Relaxed surfaces of LiN2In2 (P63/mmc)

Miller indices refer to the conventional cell with roughly a = 3.5 Å, c = 27.2 Å. A slab's termination, or an adsorbate's site, needn't be the most stable one. Unless it was free, the lattice is the bulk crystal's, which may come from another functional.

A (0001) slab (8 In, 4 Li and 8 N atoms), relaxed in r2SCAN:
20
Lattice="3.4581 0 0 -1.729 2.9948 0 0 0 40.617" pbc="T T F"
Li 0 1.997 7.185
N 1.729 0.998 7.99
In 0 0 9.044
N 0 0 11.127
In 1.729 0.998 12.022
In 1.729 0.998 14.828
N 0 0 15.728
In 0 0 17.808
N 1.729 0.998 18.856
Li 0 1.997 19.682
Li 1.729 0.998 20.935
N 0 1.997 21.761
In 0 0 22.809
N 0 0 24.889
In 0 1.997 25.789
In 0 1.997 28.595
N 0 0 29.49
In 0 0 31.573
N 0 1.997 32.627
Li 1.729 0.998 33.432

A (10-10) slab (32 In, 16 Li and 32 N atoms), relaxed in r2SCAN:
80
Lattice="3.4581 0 0 0 27.5303 0 0 0 26.3191" pbc="T T F"
N 0 4.539 7.109
N 0 9.227 7.109
In 0 2.562 7.439
In 0 11.203 7.439
In 1.729 5.471 7.926
In 1.729 8.295 7.926
Li 1.729 14.366 8.088
Li 1.729 26.93 8.088
N 1.729 1.451 8.256
N 1.729 12.314 8.256
Li 0 0.604 9.233
Li 0 13.161 9.233
N 0 15.111 9.209
N 0 26.185 9.209
In 0 19.245 9.401
In 0 22.05 9.401
In 1.729 16.109 10.02
In 1.729 25.186 10.02
N 1.729 4.617 10.113
N 1.729 9.148 10.113
N 1.729 18.27 10.091
N 1.729 23.025 10.091
In 1.729 2.537 10.245
In 1.729 11.228 10.245
In 0 5.488 11.07
In 0 8.278 11.07
N 0 1.488 11.219
N 0 12.277 11.219
Li 0 14.372 11.173
Li 0 26.923 11.173
Li 1.729 0.63 12.176
Li 1.729 13.135 12.176
N 1.729 15.232 12.153
In 1.729 19.224 12.232
In 1.729 22.072 12.232
N 1.729 26.063 12.153
In 0 16.248 13.102
In 0 25.047 13.102
In 0 2.483 13.217
N 0 4.591 13.166
N 0 9.175 13.166
In 0 11.282 13.217
N 0 18.356 13.154
N 0 22.94 13.154
In 1.729 5.459 14.087
In 1.729 8.307 14.087
Li 1.729 14.395 14.144
Li 1.729 26.9 14.144
N 1.729 1.467 14.167
N 1.729 12.298 14.167
Li 0 0.607 15.146
Li 0 13.158 15.146
N 0 15.254 15.1
N 0 26.042 15.1
In 0 19.253 15.25
In 0 22.043 15.25
In 1.729 16.302 16.074
In 1.729 24.993 16.074
N 1.729 4.505 16.229
N 1.729 9.26 16.229
N 1.729 18.382 16.207
N 1.729 22.913 16.207
In 1.729 2.344 16.299
In 1.729 11.421 16.299
In 0 5.48 16.918
In 0 8.285 16.918
N 0 1.345 17.11
N 0 12.42 17.11
Li 0 14.369 17.086
Li 0 26.926 17.086
N 1.729 15.216 18.063
N 1.729 26.079 18.063
Li 1.729 0.6 18.231
Li 1.729 13.165 18.231
In 1.729 19.236 18.393
In 1.729 22.06 18.393
In 0 16.328 18.88
In 0 24.968 18.88
N 0 18.304 19.21
N 0 22.992 19.21

A (10-13) slab (32 In, 16 Li and 32 N atoms), relaxed in r2SCAN:
80
Lattice="3.4581 0 0 1.729 28.9593 0 0 0 25.7236" pbc="T T F"
Li 3.461 14.509 6.915
N 3.461 8.833 7.04
In 3.461 22.482 7.099
Li 1.732 27.141 7.842
In 1.732 8.027 7.852
In 3.461 10.763 7.865
N 1.732 14.787 7.997
In 1.732 1.405 8.199
N 1.732 22.829 8.415
N 1.732 3.395 8.525
N 3.461 0.119 8.63
N 3.461 26.111 8.668
N 1.732 11.252 9.123
In 1.732 24.868 9.092
In 3.461 15.439 9.195
Li 1.732 13.273 9.263
Li 3.461 27.941 9.296
In 3.461 3.918 9.649
In 1.732 18.636 9.588
N 1.732 7.734 9.967
N 3.461 17.418 9.955
In 1.732 21.423 10.064
Li 3.461 11.882 10.328
In 3.461 6.547 10.63
In 1.732 9.7 10.747
Li 3.461 26.176 10.738
In 3.461 0.493 10.876
N 3.461 13.825 10.855
N 3.461 21.782 11.321
N 3.461 2.508 11.441
N 1.732 25.063 11.421
N 3.461 28.174 11.458
N 3.461 10.41 11.95
In 1.732 14.487 12.022
In 3.461 23.797 11.975
Li 1.732 27.038 12.101
In 3.461 17.603 12.207
Li 3.461 12.417 12.53
In 1.732 3.001 12.658
N 3.461 6.878 12.815
N 1.732 16.438 12.843
In 3.461 20.316 12.999
Li 1.732 10.899 13.128
In 1.732 5.713 13.451
In 3.461 8.829 13.636
Li 1.732 25.237 13.557
N 1.732 12.905 13.707
In 3.461 28.478 13.682
N 1.732 20.809 14.215
N 3.461 24.102 14.199
N 1.732 27.213 14.236
N 1.732 1.534 14.335
N 1.732 9.491 14.802
In 1.732 22.823 14.781
In 3.461 13.616 14.91
Li 3.461 26.1 14.92
In 1.732 16.769 15.027
Li 1.732 11.433 15.33
In 3.461 1.893 15.591
N 1.732 5.897 15.704
N 3.461 15.582 15.69
In 1.732 19.398 16.007
In 3.461 4.679 16.07
Li 3.461 10.042 16.396
Li 3.461 24.334 16.361
In 1.732 7.876 16.464
N 3.461 12.064 16.534
In 1.732 27.408 16.567
N 1.732 23.197 17.026
N 3.461 26.164 16.99
N 3.461 19.921 17.131
N 3.461 0.488 17.242
In 3.461 21.91 17.458
N 3.461 8.528 17.662
In 1.732 12.554 17.792
In 3.461 15.29 17.805
Li 1.732 25.134 17.816
In 1.732 0.856 18.553
N 1.732 14.484 18.618
Li 1.732 8.805 18.744

A (10-11) slab (32 In, 16 Li and 32 N atoms), relaxed in r2SCAN with the first 34 atoms held:
80
Lattice="3.4581 0 0 1.729 27.6928 0 0 0 27.9625" pbc="T T F"
In 3.458 5.016 11.462
In 1.729 15.847 11.636
N 3.458 25.708 11.704
In 3.458 7.805 11.765
Li 1.729 0.083 11.929
N 1.729 17.915 11.861
N 3.458 11.808 12.201
Li 3.458 13.876 12.426
N 1.729 22.491 12.359
In 1.729 24.559 12.584
In 3.458 1.838 13.124
N 3.458 3.907 13.349
Li 1.729 12.522 13.282
N 1.729 14.589 13.507
N 3.458 8.482 13.847
Li 3.458 26.314 13.779
In 1.729 18.592 13.943
N 1.729 0.689 14.004
In 3.458 10.551 14.072
In 1.729 21.381 14.246
In 1.729 4.692 14.439
In 3.458 15.523 14.613
In 1.729 7.481 14.742
N 1.729 25.384 14.682
N 3.458 17.591 14.838
Li 1.729 27.452 14.907
N 1.729 11.484 15.178
N 3.458 22.167 15.336
Li 1.729 13.552 15.403
In 3.458 24.235 15.561
In 1.729 1.514 16.102
N 1.729 3.583 16.327
Li 3.458 12.198 16.26
N 3.458 14.266 16.485
In 3.458 2.539 7.43
N 3.458 4.551 7.396
Li 3.458 26.976 7.756
N 3.458 9.23 7.933
In 1.729 22.279 8.048
N 1.729 1.351 8.112
In 1.729 5.356 8.328
In 3.458 11.198 8.359
In 1.729 8.231 8.649
N 1.729 26.14 8.795
Li 3.458 0.374 9.011
N 1.729 12.201 9.292
N 3.458 22.883 9.271
Li 1.729 14.365 9.491
In 3.458 25.025 9.484
In 1.729 2.205 10.205
N 1.729 4.289 10.375
Li 3.458 12.965 10.357
N 3.458 14.906 10.667
Li 1.729 26.628 10.815
N 1.729 8.782 10.883
N 3.458 1.058 11.057
In 1.729 10.866 11.125
In 3.458 19.033 11.224
In 3.458 21.88 11.182
Li 1.729 26.124 16.738
N 3.458 0.411 16.881
N 1.729 8.217 16.939
In 3.458 18.352 16.929
In 1.729 10.361 17.175
In 3.458 4.38 17.274
In 3.458 21.159 17.376
In 1.729 15.192 17.538
In 3.458 7.202 17.589
N 3.458 25.148 17.642
N 1.729 17.297 17.819
Li 3.458 27.305 17.897
N 3.458 11.254 18.133
Li 3.458 13.179 18.329
N 1.729 21.94 18.349
In 1.729 23.959 18.324
Li 1.729 11.822 19.316
N 1.729 13.941 19.44
In 1.729 17.447 19.955
In 3.458 14.739 20.537
N 3.458 16.806 20.902

A (20-21) slab (56 In, 28 Li and 56 N atoms), relaxed in r2SCAN with the first 64 atoms held:
140
Lattice="3.4581 0 0 1.729 55.1421 0 0 0 27.1621" pbc="T T F"
In 3.458 5.255 11.319
N 1.729 22.753 11.271
N 3.458 42.577 11.349
In 1.729 24.83 11.384
In 3.458 8.056 11.471
In 3.458 46.598 11.568
N 3.458 12.077 11.69
In 1.729 29.824 11.656
In 3.458 49.399 11.721
Li 3.458 14.154 11.803
N 1.729 31.902 11.769
N 3.458 53.42 11.939
N 1.729 36.497 12.019
Li 1.729 0.355 12.052
In 1.729 38.575 12.132
In 1.729 43.569 12.403
Li 3.458 26.647 12.482
N 1.729 45.646 12.516
N 3.458 28.724 12.595
Li 1.729 12.848 12.732
N 1.729 14.925 12.845
In 3.458 32.745 12.814
N 1.729 50.242 12.766
In 1.729 52.32 12.879
In 3.458 35.546 12.967
In 1.729 18.945 13.063
In 3.458 2.172 13.151
In 1.729 21.747 13.216
N 3.458 39.567 13.185
N 3.458 4.249 13.264
Li 3.458 41.643 13.298
N 1.729 25.767 13.434
N 3.458 8.845 13.514
Li 1.729 27.844 13.547
In 3.458 10.923 13.627
In 3.458 15.917 13.898
N 3.458 17.994 14.011
Li 3.458 54.137 13.978
N 1.729 1.072 14.091
Li 1.729 40.338 14.227
In 1.729 5.092 14.309
N 3.458 22.59 14.261
N 1.729 42.415 14.34
In 3.458 24.667 14.374
In 1.729 7.894 14.462
In 3.458 29.661 14.646
In 1.729 46.435 14.559
N 1.729 11.914 14.68
In 1.729 49.237 14.711
Li 1.729 13.991 14.793
N 3.458 31.739 14.759
N 1.729 53.257 14.93
Li 3.458 0.192 15.043
N 3.458 36.335 15.009
In 3.458 38.412 15.122
In 3.458 43.406 15.394
Li 1.729 26.484 15.473
N 3.458 45.484 15.507
N 1.729 28.561 15.586
Li 3.458 12.685 15.722
N 3.458 14.762 15.835
In 1.729 32.582 15.805
N 3.458 50.08 15.756
In 3.458 52.157 15.869
N 3.458 4.516 7.296
In 3.458 2.509 7.43
N 3.458 9.199 7.541
In 3.458 11.177 7.882
Li 3.458 54.404 7.959
N 1.729 1.365 8.182
In 1.729 5.384 8.169
In 1.729 8.243 8.324
In 1.729 49.666 8.633
Li 1.729 14.315 8.723
N 1.729 12.246 8.751
N 3.458 31.952 8.832
In 3.458 29.941 8.888
N 1.729 53.636 9.031
Li 3.458 0.441 9.128
N 3.458 36.714 9.066
In 3.458 38.708 9.368
Li 1.729 26.646 9.488
N 1.729 28.788 9.634
In 1.729 32.877 9.648
Li 3.458 13.045 9.789
In 1.729 35.736 9.804
N 3.458 50.4 9.751
In 3.458 52.556 9.795
N 3.458 14.996 9.888
In 1.729 2.364 10.213
In 3.458 19.073 10.201
N 1.729 39.769 10.209
N 1.729 4.456 10.284
Li 1.729 42 10.288
In 3.458 21.917 10.357
N 1.729 8.97 10.528
N 3.458 25.884 10.555
Li 3.458 27.88 10.591
In 1.729 11.052 10.678
In 1.729 15.939 10.767
N 1.729 18.097 10.927
Li 1.729 54.269 11.008
N 3.458 1.272 11.132
Li 3.458 40.621 11.244
In 1.729 35.406 15.783
In 3.458 18.836 16.081
N 1.729 39.367 16.073
In 1.729 1.849 16.249
Li 1.729 41.355 16.24
N 1.729 4.018 16.353
In 3.458 21.646 16.362
N 3.458 25.604 16.433
Li 3.458 27.85 16.546
N 1.729 8.732 16.613
In 1.729 10.887 16.734
In 1.729 15.721 16.86
Li 1.729 54.03 16.946
N 1.729 17.842 17.012
N 3.458 0.834 17.051
In 3.458 4.911 17.156
In 1.729 24.474 17.182
Li 3.458 40.003 17.207
In 3.458 7.74 17.309
N 1.729 22.455 17.287
N 3.458 42.165 17.305
N 3.458 11.83 17.638
In 3.458 46.186 17.696
Li 3.458 13.761 17.753
In 3.458 49.1 17.841
N 3.458 53.119 17.915
Li 1.729 0.045 18.139
In 1.729 43.227 18.161
N 1.729 45.223 18.464
In 1.729 51.95 18.646
Li 1.729 12.458 18.796
N 1.729 14.576 18.803
N 1.729 49.941 18.752
In 1.729 18.092 19.149
In 3.458 15.405 19.899
N 3.458 17.499 20.114

A (11-20) slab (48 In, 24 Li and 48 N atoms), relaxed in r2SCAN:
120
Lattice="5.9896 0 0 0 27.5303 0 0 0 22.9852" pbc="T T F"
Li 0.927 0.625 7.064
N 3.051 4.533 7.087
N 3.051 9.233 7.087
Li 0.927 13.14 7.064
Li 5.062 14.39 7.064
N 2.939 18.298 7.087
N 2.939 22.998 7.087
Li 5.062 26.905 7.064
In 3.384 2.537 7.315
In 4.894 5.496 7.293
In 4.894 8.269 7.293
In 3.384 11.228 7.315
In 2.606 16.302 7.315
In 1.095 19.262 7.293
In 1.095 22.034 7.293
In 2.606 24.993 7.315
N 5.059 1.313 7.361
N 5.059 12.452 7.361
N 0.93 15.078 7.361
N 0.93 26.217 7.361
In 2.054 5.458 8.801
In 2.054 8.307 8.801
In 3.936 19.223 8.801
In 3.936 22.072 8.801
Li 4.045 0.534 8.903
N 2.094 1.503 8.868
In 0.113 2.459 8.868
N 0.067 4.578 8.851
N 0.067 9.187 8.851
In 0.113 11.306 8.868
N 2.094 12.262 8.868
Li 4.045 13.231 8.903
Li 1.945 14.3 8.903
N 3.895 15.268 8.868
In 5.876 16.224 8.868
N 5.923 18.344 8.851
N 5.923 22.952 8.851
In 5.876 25.072 8.868
N 3.895 26.027 8.868
Li 1.945 26.996 8.903
In 3.077 2.506 10.62
N 3.047 4.607 10.602
In 5.058 5.474 10.646
In 5.058 8.291 10.646
N 3.047 9.158 10.602
In 3.077 11.259 10.62
In 2.913 16.271 10.62
N 2.942 18.372 10.602
In 0.931 19.239 10.646
In 0.931 22.057 10.646
N 2.942 22.923 10.602
In 2.913 25.025 10.62
Li 0.999 0.635 10.666
N 5.065 1.472 10.675
N 5.065 12.293 10.675
Li 0.999 13.13 10.666
Li 4.991 14.4 10.666
N 0.925 15.237 10.675
N 0.925 26.058 10.675
Li 4.991 26.895 10.666
Li 3.994 0.635 12.319
N 2.07 1.472 12.31
In 2.064 5.474 12.339
In 2.064 8.291 12.339
N 2.07 12.293 12.31
Li 3.994 13.13 12.319
Li 1.996 14.4 12.319
N 3.92 15.237 12.31
In 3.926 19.239 12.339
In 3.926 22.057 12.339
N 3.92 26.058 12.31
Li 1.996 26.895 12.319
In 0.082 2.506 12.365
N 0.053 4.607 12.384
N 0.053 9.158 12.384
In 0.082 11.259 12.365
In 5.908 16.271 12.365
N 5.937 18.372 12.384
N 5.937 22.923 12.384
In 5.908 25.025 12.365
Li 1.05 0.534 14.083
N 5.089 1.503 14.118
In 3.108 2.459 14.117
N 3.062 4.578 14.135
N 3.062 9.187 14.135
In 3.108 11.306 14.117
N 5.089 12.262 14.118
Li 1.05 13.231 14.083
Li 4.94 14.3 14.083
N 0.9 15.268 14.118
In 2.882 16.224 14.117
N 2.928 18.344 14.135
N 2.928 22.952 14.135
In 2.882 25.072 14.117
N 0.9 26.027 14.118
Li 4.94 26.996 14.083
In 5.049 5.458 14.184
In 5.049 8.307 14.184
In 0.941 19.223 14.184
In 0.941 22.072 14.184
N 2.065 1.313 15.624
N 2.065 12.452 15.624
N 3.925 15.078 15.624
N 3.925 26.217 15.624
In 0.389 2.537 15.67
In 1.899 5.496 15.692
In 1.899 8.269 15.692
In 0.389 11.228 15.67
In 5.601 16.302 15.67
In 4.09 19.262 15.692
In 4.09 22.034 15.692
In 5.601 24.993 15.67
Li 3.922 0.625 15.921
N 0.056 4.533 15.898
N 0.056 9.233 15.898
Li 3.922 13.14 15.921
Li 2.068 14.39 15.921
N 5.933 18.298 15.898
N 5.933 22.998 15.898
Li 2.068 26.905 15.921

A (11-22) slab (48 In, 24 Li and 48 N atoms), relaxed in r2SCAN:
120
Lattice="5.9896 0 0 0 27.7467 0 0 0 25.9993" pbc="T T F"
In 0.924 21.495 6.922
N 2.804 22.599 7.058
In 2.523 24.582 7.484
Li 5.005 26.507 7.61
Li 0.875 0.029 7.723
N 0.909 25.824 7.787
N 5.047 0.648 8.179
In 3.373 1.869 8.3
N 3.058 3.881 8.327
In 4.904 4.807 8.65
In 3.912 22.007 8.71
N 3.063 8.543 8.934
N 5.971 22.388 8.851
In 4.907 7.561 9.009
In 5.905 24.512 9.188
N 3.871 25.374 9.252
In 3.389 10.494 9.416
Li 0.931 12.43 9.41
Li 1.985 26.393 9.376
N 5.065 11.705 9.618
Li 5.066 13.672 9.569
Li 4.065 27.416 9.62
N 2.1 0.645 9.707
In 0.117 1.591 9.816
N 0.936 14.311 9.965
N 0.075 3.695 10.077
In 2.062 4.579 10.145
In 2.599 15.547 10.065
N 2.949 17.545 10.132
In 2.066 7.407 10.515
In 1.127 18.544 10.464
In 0.902 21.333 10.499
N 2.94 22.115 10.625
N 0.077 8.27 10.674
In 2.91 24.242 10.918
In 0.121 10.371 10.961
N 2.102 11.321 11.093
N 0.929 25.22 11.108
Li 4.047 12.279 11.239
Li 5.025 26.057 11.252
Li 1.043 27.304 11.338
Li 1.957 13.339 11.379
N 5.074 0.378 11.485
N 3.899 14.305 11.49
In 3.089 1.418 11.572
In 5.882 15.26 11.601
N 3.056 3.503 11.823
N 5.966 17.355 11.885
In 3.968 18.199 11.933
In 5.069 4.355 11.974
In 3.945 21.012 12.238
In 5.067 7.153 12.339
N 3.056 8.021 12.414
N 5.953 21.88 12.369
In 3.088 10.104 12.705
In 5.91 23.963 12.657
N 3.927 25 12.723
N 5.075 11.115 12.886
Li 1.988 25.833 12.872
Li 1 11.945 12.973
Li 3.995 27.089 13.026
N 2.081 0.172 13.113
Li 4.983 13.201 13.127
In 0.093 1.183 13.294
N 0.932 14.034 13.276
In 2.915 15.071 13.342
N 0.061 3.266 13.585
N 2.958 17.154 13.63
In 2.072 4.135 13.66
In 0.95 18.022 13.761
In 2.074 6.933 14.025
In 0.973 20.835 14.066
N 2.971 21.679 14.114
N 0.062 7.785 14.176
In 0.094 9.87 14.427
In 2.887 23.774 14.398
N 2.079 10.909 14.515
N 0.905 24.729 14.509
Li 4.952 25.695 14.62
Li 4.038 11.73 14.662
Li 2.03 12.977 14.747
Li 1.053 26.755 14.76
N 3.923 13.814 14.892
N 5.097 27.714 14.906
In 3.116 0.916 15.038
In 5.905 14.792 15.081
N 3.071 3.017 15.325
N 5.935 16.919 15.374
In 5.061 3.88 15.484
In 3.897 17.701 15.501
In 4.122 20.49 15.535
In 5.057 6.709 15.855
N 3.07 7.592 15.922
N 5.944 21.49 15.868
In 5.594 23.487 15.934
N 3.93 24.723 16.034
In 3.112 9.697 16.184
N 5.094 10.642 16.292
Li 1.07 11.618 16.379
Li 2.072 25.362 16.43
N 2.07 27.329 16.381
In 0.394 0.793 16.584
Li 4.979 12.641 16.624
Li 3.926 26.604 16.589
N 0.876 13.66 16.747
In 2.91 14.522 16.811
In 1.912 3.726 16.99
N 0.068 2.744 17.065
N 2.976 16.646 17.148
In 1.909 6.481 17.35
In 0.918 17.027 17.289
N 0.064 7.407 17.672
In 0.378 9.419 17.699
N 2.053 10.64 17.82
N 3.903 13.21 18.212
Li 3.87 11.258 18.276
Li 2.01 12.527 18.389
In 5.518 14.452 18.515
N 5.799 16.435 18.941
In 3.919 17.539 19.078

A (11-21) slab (48 In, 24 Li and 48 N atoms), relaxed in r2SCAN:
120
Lattice="5.9896 0 0 2.9948 27.5846 0 0 0 24.518" pbc="T T F"
In 2.035 8.431 7.095
N 6.067 9.229 7.065
Li 3.911 13.133 7.336
Li 2.059 14.376 7.441
In 6.352 11.23 7.45
N 2.063 12.41 7.594
N 5.921 18.274 7.713
N 3.918 15.043 7.775
In 5.596 16.268 7.808
In 4.078 19.225 7.975
N 5.924 22.97 8.019
In 4.08 21.996 8.156
Li 8.06 26.882 8.243
Li 0.934 0.543 8.328
In 5.601 24.949 8.373
N 3.924 26.167 8.498
N 3.062 4.456 8.628
N 5.058 1.208 8.67
In 3.397 2.454 8.694
In 5.106 8.263 8.735
In 4.888 5.469 8.903
N 3.089 9.052 8.881
In 3.099 11.182 9.041
N 5.09 12.124 9.083
Li 7.04 13.098 9.193
Li 4.933 14.162 9.257
N 6.886 15.131 9.288
In 2.877 16.092 9.354
N 2.918 18.209 9.472
In 6.92 19.089 9.48
In 6.921 21.934 9.666
N 2.919 22.808 9.772
In 2.879 24.923 9.923
N 6.888 25.879 9.992
Li 4.035 0.333 10.146
Li 4.939 26.848 10.084
N 2.096 1.299 10.188
In 6.103 2.257 10.243
N 6.034 4.365 10.387
In 2.041 5.213 10.39
In 2.07 8.031 10.591
N 6.06 8.926 10.603
In 6.074 11.023 10.782
N 2.067 12.052 10.892
Li 3.989 12.887 10.957
Li 1.989 14.152 11.026
N 3.915 14.987 11.09
In 5.903 16.021 11.104
N 5.929 18.12 11.223
In 3.918 18.985 11.321
In 3.918 21.799 11.505
N 5.929 22.667 11.52
In 5.903 24.763 11.672
N 3.916 25.791 11.795
Li 7.978 26.626 11.829
Li 0.994 0.309 11.912
N 5.062 1.145 11.995
In 3.075 2.182 11.996
N 3.044 4.275 12.148
In 5.056 5.133 12.227
In 5.056 7.955 12.291
N 3.044 8.813 12.37
In 3.075 10.906 12.522
N 5.062 11.943 12.523
Li 6.984 12.778 12.606
Li 4.984 14.046 12.689
N 6.911 14.882 12.723
In 2.908 15.91 12.846
N 2.935 18.006 12.998
In 6.913 18.873 13.013
In 6.913 21.687 13.197
N 2.934 22.552 13.295
In 2.908 24.651 13.414
N 6.91 25.685 13.428
Li 4.984 26.52 13.492
Li 3.989 0.201 13.561
N 2.067 1.036 13.626
In 6.074 2.065 13.736
N 6.06 4.161 13.915
In 2.07 5.057 13.927
In 2.041 7.875 14.128
N 6.034 8.723 14.131
In 6.103 10.83 14.275
N 2.096 11.788 14.33
Li 4.035 12.754 14.372
Li 1.944 13.824 14.434
N 3.893 14.793 14.526
In 5.874 15.749 14.595
N 5.914 17.864 14.746
In 3.926 18.738 14.852
In 3.925 21.583 15.038
N 5.913 22.464 15.046
In 5.871 24.58 15.164
N 3.892 25.541 15.23
Li 7.928 26.51 15.261
Li 4.045 27.575 15.325
N 5.09 0.964 15.435
In 3.099 1.905 15.477
N 3.089 4.036 15.637
In 4.888 7.618 15.615
In 5.106 4.825 15.783
In 3.397 10.634 15.824
N 5.058 11.879 15.848
N 3.062 8.632 15.89
N 6.919 14.505 16.02
In 2.606 15.723 16.145
Li 6.923 12.545 16.19
Li 5.066 13.791 16.275
In 7.075 18.676 16.362
N 2.929 17.702 16.499
In 7.073 21.447 16.543
In 8.59 24.405 16.71
N 6.913 25.629 16.743
N 2.926 22.398 16.805
N 2.063 0.678 16.924
In 0.363 1.858 17.068
Li 5.054 26.296 17.077
Li 6.906 27.539 17.182
In 2.035 4.656 17.423
N 6.067 3.859 17.453

A (11-23) slab (48 In, 24 Li and 48 N atoms), relaxed in r2SCAN:
120
Lattice="5.9896 0 0 2.9948 28.0148 0 0 0 27.4137" pbc="T T F"
In 6.868 21.331 6.663
N 2.73 22.404 7.052
In 8.591 24.406 7.517
Li 5.09 26.336 7.648
N 6.912 25.548 7.947
Li 6.935 27.506 8.132
N 2.082 0.066 8.527
In 3.859 21.631 8.579
In 0.39 1.258 8.722
N 5.92 22 8.747
N 6.068 3.257 8.92
In 5.89 24.159 9.199
In 1.93 4.155 9.293
N 3.863 24.954 9.419
Li 7.995 25.972 9.585
In 1.93 6.879 9.853
N 6.065 7.847 9.854
Li 4.099 26.972 9.854
N 8.095 27.936 10.045
In 3.117 0.882 10.249
In 6.845 21.209 10.449
In 6.377 9.762 10.461
N 2.936 21.591 10.543
Li 3.926 11.656 10.582
N 3.082 2.955 10.657
In 5.074 3.82 10.783
N 2.074 10.942 10.757
Li 2.076 12.888 10.774
In 2.926 23.746 10.995
N 3.92 13.521 11.244
N 6.897 24.62 11.226
In 5.073 6.611 11.358
In 5.611 14.714 11.398
Li 5.022 25.513 11.424
N 3.081 7.456 11.577
N 5.911 16.716 11.626
Li 7.031 26.747 11.606
N 5.085 27.54 11.811
In 0.103 0.56 11.961
In 3.117 9.524 12.016
In 4.073 17.662 11.986
In 3.875 20.46 12.135
N 5.099 10.47 12.206
N 5.905 21.24 12.329
N 6.063 2.618 12.376
Li 7.044 11.406 12.404
In 2.081 3.471 12.594
Li 4.94 12.44 12.585
N 6.879 13.418 12.779
In 5.885 23.352 12.759
In 2.876 14.339 12.939
N 3.911 24.344 12.87
Li 7.982 25.188 13.059
In 2.082 6.233 13.163
N 6.062 7.096 13.294
Li 4.007 26.425 13.292
N 2.925 16.423 13.371
In 6.929 17.296 13.44
N 8.075 27.224 13.421
In 3.096 0.216 13.68
In 6.092 9.149 13.735
N 2.086 10.156 13.993
In 6.929 20.084 13.973
N 2.924 20.957 14.042
N 3.066 2.269 14.12
Li 4.008 10.955 14.122
In 5.076 3.132 14.251
Li 1.993 12.191 14.355
N 3.912 13.036 14.544
In 2.874 23.04 14.475
N 6.878 23.962 14.634
In 5.886 14.028 14.655
In 5.076 5.894 14.821
Li 4.939 24.939 14.829
N 3.069 6.747 15.038
Li 7.043 25.974 15.01
N 5.906 16.14 15.084
N 5.098 26.909 15.208
In 3.876 16.92 15.278
In 4.073 19.718 15.426
In 3.116 27.856 15.398
In 3.099 8.805 15.453
N 5.086 9.84 15.603
N 6.075 1.909 15.838
Li 7.032 10.633 15.808
N 5.91 20.664 15.786
Li 5.024 11.867 15.989
In 5.61 22.665 16.015
In 2.078 2.754 16.056
N 6.898 12.76 16.187
N 3.919 23.859 16.169
In 2.927 13.633 16.419
In 2.08 5.545 16.631
Li 8.064 24.492 16.639
N 8.062 26.438 16.657
N 6.077 6.41 16.757
Li 3.925 25.723 16.833
N 2.937 15.788 16.87
In 6.847 16.172 16.963
In 6.376 27.618 16.953
In 6.113 8.484 17.165
N 2.106 9.444 17.369
N 3.07 1.518 17.56
In 4.925 2.486 17.561
Li 4.1 10.407 17.559
Li 2.007 11.408 17.83
N 3.864 12.426 17.996
In 4.925 5.21 18.121
In 5.891 13.222 18.214
N 3.074 6.109 18.494
In 3.386 8.108 18.692
N 5.922 15.381 18.665
In 3.86 15.75 18.834
N 5.077 9.3 18.887
Li 6.935 9.874 19.284
N 6.913 11.833 19.467
Li 5.089 11.046 19.762
In 2.601 12.976 19.897
N 2.732 14.978 20.362
In 6.87 16.051 20.75

A (10-13) slab (32 In, 16 Li and 32 N atoms), relaxed in r2SCAN with the first 30 atoms held:
80
Lattice="3.4581 0 0 1.729 28.9593 0 0 0 25.5323" pbc="T T F"
In 1.729 5.709 10.692
In 3.458 8.851 10.667
Li 1.729 25.266 10.774
In 3.458 28.549 10.795
N 1.729 12.919 10.945
N 1.729 1.568 11.441
N 1.729 20.888 11.445
N 1.729 27.244 11.419
N 3.458 24.171 11.466
N 1.729 9.536 11.941
In 1.729 22.866 12.09
Li 3.458 26.148 12.112
In 3.458 13.605 12.219
In 1.729 16.747 12.194
Li 1.729 11.514 12.586
In 3.458 2.112 12.668
N 1.729 5.943 12.868
N 3.458 15.583 12.864
Li 3.458 10.013 13.146
In 1.729 19.414 13.064
In 3.458 4.78 13.539
In 1.729 7.921 13.514
Li 3.458 24.337 13.621
In 1.729 27.62 13.642
N 3.458 11.99 13.792
N 3.458 0.639 14.288
N 3.458 19.959 14.292
N 1.729 23.242 14.313
N 3.458 26.315 14.266
N 3.458 8.607 14.788
Li 3.458 12.787 6.83
N 1.729 8.051 7.081
In 1.729 10.063 7.77
Li 3.458 26.289 7.809
In 3.458 7.263 7.874
In 1.729 20.697 7.897
In 3.458 0.549 8.17
N 3.458 13.919 8.211
N 3.458 19.296 8.446
N 3.458 21.966 8.454
N 3.458 2.526 8.557
N 3.458 28.201 8.573
N 1.729 25.239 8.662
In 3.458 24.01 9.034
N 3.458 10.427 9.124
In 1.729 14.433 9.217
In 3.458 17.357 9.176
Li 1.729 27.049 9.283
Li 3.458 12.429 9.593
In 1.729 3.055 9.691
N 3.458 6.856 9.978
N 1.729 16.49 9.966
Li 1.729 10.982 10.349
In 3.458 20.629 10.261
In 3.458 21.955 14.904
In 1.729 12.647 15.04
Li 1.729 25.243 14.95
In 3.458 15.816 15.062
Li 3.458 10.532 15.519
In 1.729 1.037 15.554
N 1.729 14.635 15.733
N 3.458 5.022 15.8
Li 1.729 9.032 15.881
In 1.729 3.809 16.13
In 3.458 18.476 16.069
Li 1.729 23.482 16.455
In 3.458 7.027 16.628
In 3.458 26.542 16.567
N 1.729 11.093 16.67
N 1.729 25.318 17.044
N 3.458 22.33 17.13
N 1.729 19.048 17.166
N 3.458 28.591 17.221
N 1.729 7.83 17.447
In 1.729 21.028 17.544
In 3.458 12.08 17.858
Li 3.458 24.304 17.893
In 1.729 14.952 17.956
Li 1.729 9.529 18.14
In 1.729 28.923 18.518
